Relaxed structures: Pm-3m ScRh3(110) on R-3m Sb(0001)

4 cells of ScRh3(110) on 5 of Sb(0001), with [001] along [10-10]; the film is strained by −1.6% and −3.6% in the plane and +2.6% along its normal. The learned potential PET-MAD placed the film on the substrate, for up to three pairs of terminations. DFT then relaxed up to 6 Å on each side of the interface, with the rest of the substrate held and the rest of the film rigid, and the same atoms of each slab alone.

The interface (60 Rh, 40 Sb and 20 Sc atoms), relaxed in r2SCAN+rVV10:
120
Lattice="0 7.4992 0 -10.8241 -3.7496 0 0 0 40.32" pbc="T T F"
Sb -8.659 0.005 6.716
Sb -4.329 0.005 6.716
Sb 0.001 0.005 6.716
Sb -6.494 3.755 6.716
Sb -2.164 3.755 6.716
Sb -8.656 -2.495 8.217
Sb -10.821 1.255 8.217
Sb -6.492 1.255 8.217
Sb -2.162 1.255 8.217
Sb -4.327 5.004 8.217
Sb -10.819 -1.246 10.537
Sb -6.49 -1.246 10.537
Sb -8.654 2.503 10.537
Sb -4.325 2.503 10.537
Sb -2.16 6.253 10.537
Sb -8.659 0 12.026
Sb -4.33 0 12.026
Sb 0 0 12.026
Sb -6.495 3.75 12.026
Sb -2.165 3.75 12.026
Sb -8.659 -2.5 14.288
Sb -6.495 1.25 14.288
Sb -2.165 1.25 14.288
Sb -4.33 4.999 14.288
Sb 0 4.999 14.288
Sb -8.675 2.52 15.817
Sb -4.338 2.493 15.848
Sb 0.001 2.471 15.826
Sb -2.146 6.271 15.817
Sb -6.484 -1.253 15.851
Sb -0.004 7.371 17.688
Sb -4.205 -0.084 17.833
Sb -6.62 3.673 17.831
Sb -8.273 0.041 18.606
Sb -2.545 3.804 18.61
Sb -8.763 -2.597 19.467
Sb -2.062 1.166 19.47
Sb -10.809 1.516 19.79
Sb -5.868 1.505 19.779
Sb -4.947 5.247 19.785
Rh -6.782 -0.641 20.821
Rh -4.006 -0.111 20.783
Rh -4.034 3.1 20.832
Rh -6.816 3.64 20.79
Rh -9.51 -0.464 20.942
Rh -1.308 3.306 20.939
Rh -9.515 3.265 21.245
Rh -1.297 7.026 21.237
Sc -8.051 1.409 22.338
Sc -2.766 5.17 22.345
Rh -10.821 1.364 22.545
Rh -5.424 1.449 22.477
Rh 0 1.471 22.467
Rh -5.397 5.208 22.475
Sc -8.137 -2.262 22.583
Sc -2.68 1.481 22.583
Rh -4.059 -0.431 23.833
Rh -6.759 3.32 23.826
Rh -4.07 3.328 23.85
Rh -1.365 -0.466 23.921
Rh -9.458 -0.408 23.895
Rh -6.752 -0.421 23.862
Rh -9.452 3.281 23.918
Rh -1.365 3.343 23.893
Sc 0.001 1.442 25.228
Rh -8.117 -2.309 25.311
Sc -5.408 1.446 25.262
Rh -2.706 1.442 25.309
Rh -8.11 1.452 25.266
Sc -5.414 5.195 25.261
Rh -2.713 5.197 25.268
Sc 0.001 5.187 25.31
Rh -9.471 -0.43 26.674
Rh -6.765 -0.429 26.675
Rh -4.059 -0.43 26.674
Rh -1.353 -0.429 26.675
Rh -9.471 3.32 26.674
Rh -6.765 3.321 26.675
Rh -4.059 3.32 26.674
Rh -1.353 3.321 26.675
Sc -8.118 -2.304 28.086
Sc -8.118 1.445 28.086
Rh -5.412 1.445 28.085
Sc -2.706 1.445 28.086
Rh 0 1.445 28.085
Rh -5.412 5.194 28.085
Sc -2.706 5.195 28.086
Rh 0 5.194 28.085
Rh -9.463 -0.43 29.482
Rh -6.772 -0.429 29.48
Rh -4.051 -0.43 29.482
Rh -1.36 -0.429 29.48
Rh -9.463 3.32 29.482
Rh -6.772 3.32 29.48
Rh -4.051 3.32 29.482
Rh -1.36 3.32 29.48
Rh -8.116 -2.306 30.937
Rh -8.116 1.443 30.937
Sc -5.412 1.446 30.861
Rh -2.704 1.443 30.937
Sc 0 1.446 30.861
Sc -5.412 5.196 30.861
Rh -2.704 5.193 30.937
Sc 0 5.196 30.861
Rh -9.481 -0.429 32.308
Rh -6.75 -0.431 32.309
Rh -4.069 -0.429 32.308
Rh -1.338 -0.431 32.309
Rh -9.481 3.32 32.308
Rh -6.75 3.319 32.309
Rh -4.069 3.321 32.308
Rh -1.338 3.319 32.309
Rh -10.819 -2.305 33.622
Sc -8.112 -2.305 33.644
Rh -10.819 1.444 33.622
Sc -8.112 1.445 33.644
Rh -5.407 1.444 33.622
Sc -2.7 1.445 33.644
Rh -5.407 5.194 33.622
Sc -2.7 5.195 33.644

The strained slab of Pm-3m ScRh3(110) alone (60 Rh and 20 Sc atoms), relaxed in r2SCAN+rVV10:
80
Lattice="0 7.4992 0 -10.8241 -3.7496 0 0 0 25.6" pbc="T T F"
Rh -9.49 -0.446 6.569
Rh -6.755 -0.437 6.569
Rh -4.079 -0.445 6.569
Rh -1.343 -0.436 6.569
Rh -9.491 3.305 6.568
Rh -6.755 3.313 6.569
Rh -4.078 3.304 6.568
Rh -1.343 3.312 6.569
Rh -5.417 1.434 7.818
Rh -0.004 1.434 7.819
Rh -5.416 5.183 7.819
Rh -0.004 5.183 7.818
Sc -8.123 -2.316 7.863
Sc -8.123 1.434 7.861
Sc -2.711 1.434 7.862
Sc -2.71 5.184 7.861
Rh -9.463 -0.442 9.256
Rh -6.783 -0.439 9.257
Rh -4.051 -0.443 9.256
Rh -1.371 -0.439 9.257
Rh -9.463 3.307 9.256
Rh -6.783 3.31 9.257
Rh -4.051 3.307 9.256
Rh -1.371 3.31 9.256
Sc -5.417 1.434 10.637
Sc -0.005 1.434 10.636
Sc -5.417 5.184 10.636
Sc -0.005 5.184 10.637
Rh -8.123 -2.316 10.676
Rh -8.123 1.434 10.676
Rh -2.711 1.434 10.676
Rh -2.711 5.183 10.676
Rh -9.476 -0.441 12.057
Rh -6.771 -0.44 12.057
Rh -4.064 -0.441 12.057
Rh -1.359 -0.44 12.057
Rh -9.476 3.308 12.057
Rh -6.771 3.31 12.057
Rh -4.064 3.308 12.057
Rh -1.359 3.31 12.057
Sc -8.124 -2.316 13.468
Sc -8.124 1.434 13.468
Rh -5.418 1.433 13.468
Sc -2.712 1.434 13.468
Rh -0.006 1.433 13.468
Rh -5.418 5.183 13.468
Sc -2.712 5.183 13.468
Rh -0.006 5.183 13.468
Rh -9.469 -0.441 14.864
Rh -6.777 -0.441 14.863
Rh -4.057 -0.441 14.864
Rh -1.365 -0.441 14.863
Rh -9.469 3.308 14.864
Rh -6.777 3.309 14.863
Rh -4.057 3.308 14.864
Rh -1.365 3.309 14.863
Sc -5.417 1.435 16.244
Sc -0.005 1.435 16.244
Sc -5.417 5.185 16.244
Sc -0.005 5.185 16.244
Rh -8.122 -2.318 16.32
Rh -8.122 1.432 16.32
Rh -2.71 1.432 16.32
Rh -2.71 5.181 16.32
Rh -9.487 -0.441 17.691
Rh -6.755 -0.442 17.692
Rh -4.075 -0.441 17.691
Rh -1.343 -0.442 17.692
Rh -9.487 3.309 17.691
Rh -6.755 3.307 17.692
Rh -4.075 3.309 17.691
Rh -1.343 3.307 17.692
Sc -8.117 -2.316 19.026
Sc -8.117 1.434 19.026
Rh -5.412 1.433 19.004
Sc -2.706 1.434 19.026
Rh 0 1.433 19.004
Rh -5.412 5.182 19.004
Sc -2.706 5.183 19.026
Rh 0 5.183 19.004

The interface (60 Rh, 40 Sb and 20 Sc atoms), relaxed in r2SCAN+rVV10:
120
Lattice="0 7.4992 0 -10.8241 -3.7496 0 0 0 40.32" pbc="T T F"
Sb -8.659 0.005 6.558
Sb -4.329 0.005 6.558
Sb 0.001 0.005 6.558
Sb -6.494 3.755 6.558
Sb -2.164 3.755 6.558
Sb -8.656 -2.495 8.059
Sb -10.821 1.255 8.059
Sb -6.492 1.255 8.059
Sb -2.162 1.255 8.059
Sb -4.327 5.004 8.059
Sb -10.819 -1.246 10.379
Sb -6.49 -1.246 10.379
Sb -8.654 2.503 10.379
Sb -4.325 2.503 10.379
Sb -2.16 6.253 10.379
Sb -8.659 0 11.869
Sb -4.33 0 11.869
Sb 0 0 11.869
Sb -6.495 3.75 11.869
Sb -2.165 3.75 11.869
Sb -8.659 -2.5 14.131
Sb -6.495 1.25 14.131
Sb -2.165 1.25 14.131
Sb -4.33 4.999 14.131
Sb 0 4.999 14.131
Sb -4.316 2.494 15.593
Sb -10.785 -1.241 15.697
Sb -6.502 -1.241 15.674
Sb -8.731 2.501 15.679
Sb -2.17 6.255 15.662
Sb -8.519 0.007 17.762
Sb -0.245 0.029 17.892
Sb -6.353 2.336 18.136
Sb -2.848 3.521 18.43
Sb -3.974 0.716 18.488
Sb -5.325 5.19 18.839
Sb -8.656 -2.532 19.187
Sb -10.784 1.271 19.267
Rh -6.795 3.594 20.487
Sb -1.377 1.075 20.628
Rh -1.593 3.61 20.715
Sb -6.887 1.08 20.813
Rh -6.868 -1.395 21.25
Sc -4.073 -1.232 21.343
Sc -4.155 2.517 21.263
Rh -1.375 6.144 21.414
Sc -9.744 -1.118 21.518
Sc -9.396 2.632 21.523
Rh -5.491 4.35 22.748
Rh -5.443 0.56 22.838
Rh -2.804 0.586 22.8
Rh -8.178 4.428 22.804
Rh -2.829 4.358 22.844
Rh -8.251 0.553 22.897
Rh -0.063 0.602 22.862
Rh -0.112 4.414 22.882
Sc -6.853 2.499 24.123
Rh -4.159 2.472 24.125
Sc -6.827 -1.284 24.219
Rh -4.149 -1.303 24.219
Rh -9.537 2.492 24.244
Sc -1.453 2.488 24.151
Rh -9.574 -1.289 24.263
Sc -1.461 6.247 24.252
Rh -8.192 0.615 25.64
Rh -5.519 0.62 25.625
Rh -2.803 0.621 25.626
Rh -0.115 0.611 25.648
Rh -5.516 4.339 25.621
Rh -2.787 4.342 25.636
Rh -8.197 4.354 25.635
Rh -0.101 4.352 25.645
Sc -9.566 -1.268 27.03
Rh -6.86 -1.269 27.029
Sc -4.154 -1.268 27.03
Sc -9.566 2.482 27.03
Rh -6.86 2.481 27.029
Sc -4.154 2.482 27.03
Rh -1.448 2.481 27.029
Rh -1.448 6.231 27.029
Rh -8.212 0.607 28.44
Rh -5.507 0.608 28.441
Rh -2.8 0.607 28.44
Rh -0.095 0.608 28.441
Rh -8.212 4.356 28.44
Rh -5.507 4.357 28.441
Rh -2.8 4.356 28.44
Rh -0.095 4.357 28.441
Rh -9.564 -1.269 29.824
Sc -6.859 -1.265 29.839
Rh -4.152 -1.269 29.824
Rh -9.564 2.48 29.824
Sc -6.859 2.485 29.839
Rh -4.152 2.48 29.824
Sc -1.447 2.485 29.839
Sc -1.447 6.234 29.839
Rh -8.22 0.608 31.234
Rh -5.496 0.607 31.233
Rh -2.808 0.608 31.234
Rh -0.084 0.607 31.233
Rh -8.22 4.358 31.234
Rh -5.496 4.357 31.233
Rh -2.808 4.358 31.234
Rh -0.084 4.357 31.233
Sc -9.563 -1.266 32.625
Sc -4.152 -1.266 32.625
Sc -9.563 2.484 32.625
Sc -4.152 2.484 32.625
Rh -6.859 -1.27 32.669
Rh -6.859 2.48 32.669
Rh -1.447 2.48 32.669
Rh -1.447 6.229 32.669
Rh -8.182 0.604 33.922
Rh -5.532 0.607 33.921
Rh -2.77 0.604 33.922
Rh -0.12 0.607 33.921
Rh -8.182 4.353 33.922
Rh -5.532 4.356 33.921
Rh -2.77 4.353 33.922
Rh -0.12 4.356 33.921

The strained slab of Pm-3m ScRh3(110) alone (60 Rh and 20 Sc atoms), relaxed in r2SCAN+rVV10:
80
Lattice="0 7.4992 0 -10.8241 -3.7496 0 0 0 25.6" pbc="T T F"
Sc -9.71 -1.132 6.59
Rh -7.005 -1.132 6.587
Sc -4.298 -1.132 6.59
Sc -9.71 2.617 6.59
Rh -7.005 2.617 6.587
Sc -4.298 2.617 6.59
Rh -1.593 2.617 6.587
Rh -1.593 6.367 6.587
Rh -8.346 0.75 7.891
Rh -5.665 0.735 7.891
Rh -2.934 0.75 7.891
Rh -0.252 0.735 7.891
Rh -8.346 4.499 7.891
Rh -5.665 4.485 7.891
Rh -2.934 4.499 7.891
Rh -0.252 4.485 7.891
Rh -9.711 -1.133 9.284
Sc -7.006 -1.132 9.333
Rh -4.3 -1.133 9.284
Rh -9.711 2.617 9.284
Sc -7.006 2.618 9.333
Rh -4.3 2.617 9.284
Sc -1.594 2.618 9.333
Sc -1.594 6.367 9.333
Rh -8.363 0.745 10.739
Rh -5.649 0.74 10.738
Rh -2.951 0.745 10.739
Rh -0.237 0.74 10.738
Rh -8.363 4.495 10.739
Rh -5.649 4.49 10.738
Rh -2.951 4.495 10.739
Rh -0.237 4.49 10.738
Sc -9.713 -1.132 12.134
Rh -7.007 -1.133 12.134
Sc -4.301 -1.132 12.134
Sc -9.713 2.618 12.134
Rh -7.007 2.617 12.134
Sc -4.301 2.618 12.134
Rh -1.595 2.617 12.134
Rh -1.595 6.367 12.134
Rh -8.359 0.743 13.545
Rh -5.654 0.744 13.545
Rh -2.947 0.743 13.545
Rh -0.242 0.744 13.545
Rh -8.359 4.492 13.545
Rh -5.654 4.493 13.545
Rh -2.947 4.492 13.545
Rh -0.242 4.493 13.545
Rh -9.711 -1.133 14.929
Sc -7.005 -1.129 14.944
Rh -4.299 -1.133 14.929
Rh -9.711 2.616 14.929
Sc -7.005 2.621 14.944
Rh -4.299 2.616 14.929
Sc -1.593 2.621 14.944
Sc -1.593 6.37 14.944
Rh -8.366 0.744 16.338
Rh -5.643 0.743 16.337
Rh -2.954 0.744 16.338
Rh -0.231 0.743 16.337
Rh -8.366 4.494 16.338
Rh -5.643 4.493 16.337
Rh -2.954 4.494 16.338
Rh -0.231 4.493 16.337
Sc -9.71 -1.13 17.73
Sc -4.298 -1.13 17.73
Sc -9.71 2.62 17.73
Sc -4.298 2.62 17.73
Rh -7.006 -1.134 17.773
Rh -7.006 2.616 17.773
Rh -1.594 2.616 17.773
Rh -1.594 6.365 17.773
Rh -8.329 0.74 19.027
Rh -5.679 0.743 19.026
Rh -2.917 0.74 19.027
Rh -0.267 0.743 19.026
Rh -8.329 4.489 19.027
Rh -5.679 4.492 19.026
Rh -2.917 4.489 19.027
Rh -0.267 4.492 19.026
